Relaxed structures: Ta(110) on Al2O3(01−12) (corundum structure)

The metal film is strained to fit the substrate, and the learned potential PET-MAD placed it. DFT then relaxed the substrate's upper half and the film's two nearest planes, with the rest of the film rigid.

The substrate's slab alone (24 Al and 36 O atoms), relaxed in r2SCAN+rVV10:
60
Lattice="4.7521 0 0 0 10.241 0 0 0 29.0796" pbc="T T F"
O 0.765 1.453 5.5
O 1.61 4.013 5.5
O 0.765 6.573 5.5
O 1.61 9.133 5.5
Al 2.241 0.559 5.905
Al 0.134 3.12 5.905
Al 2.241 5.68 5.905
Al 0.134 8.24 5.905
O 3.305 2.035 6.42
O 3.822 4.595 6.42
O 3.305 7.155 6.42
O 3.822 9.716 6.42
Al 4.736 0.916 7.186
Al 2.391 3.477 7.186
Al 4.736 6.037 7.186
Al 2.391 8.597 7.186
O 1.642 0.176 7.635
O 0.733 2.736 7.635
O 1.642 5.297 7.635
O 0.733 7.857 7.635
O 4.014 1.002 8.912
O 3.113 3.562 8.912
O 4.014 6.122 8.912
O 3.113 8.683 8.912
Al 2.374 0.23 9.304
Al 0.002 2.791 9.304
Al 2.374 5.351 9.304
Al 0.002 7.911 9.304
O 1.456 1.672 9.998
O 0.92 4.233 9.998
O 1.456 6.793 9.998
O 0.92 9.353 9.998
Al 0.002 0.554 10.691
Al 2.374 3.115 10.691
Al 0.002 5.675 10.691
Al 2.374 8.235 10.691
O 4.014 2.343 11.082
O 3.113 4.903 11.082
O 4.014 7.463 11.082
O 3.113 10.024 11.082
O 0.733 0.609 12.359
O 1.643 3.169 12.359
O 0.733 5.729 12.359
O 1.643 8.289 12.359
Al 4.736 2.429 12.808
Al 2.391 4.989 12.808
Al 4.736 7.549 12.808
Al 2.391 10.109 12.808
O 3.305 1.31 13.573
O 3.822 3.87 13.573
O 3.305 6.431 13.573
O 3.822 8.991 13.573
Al 0.134 0.226 14.088
Al 2.241 2.786 14.088
Al 0.134 5.346 14.088
Al 2.241 7.906 14.088
O 0.765 1.893 14.493
O 1.61 4.453 14.493
O 0.765 7.013 14.493
O 1.61 9.574 14.493

The strained film alone (24 Ta atoms), relaxed in r2SCAN+rVV10:
24
Lattice="4.7521 0 0 0 10.241 0 0 0 29.0796" pbc="T T F"
Ta 0.501 0.644 17.016
Ta 2.877 2.351 17.016
Ta 0.501 4.058 17.016
Ta 2.877 5.765 17.016
Ta 0.501 7.472 17.016
Ta 2.877 9.178 17.016
Ta 2.88 0.643 19.155
Ta 0.504 2.35 19.155
Ta 2.88 4.057 19.155
Ta 0.504 5.764 19.155
Ta 2.88 7.471 19.155
Ta 0.504 9.178 19.155
Ta 0.507 0.643 21.393
Ta 2.883 2.35 21.393
Ta 0.507 4.057 21.393
Ta 2.883 5.764 21.393
Ta 0.507 7.471 21.393
Ta 2.883 9.178 21.393
Ta 2.883 0.643 23.723
Ta 0.507 2.35 23.723
Ta 2.883 4.057 23.723
Ta 0.507 5.764 23.723
Ta 2.883 7.471 23.723
Ta 0.507 9.178 23.723
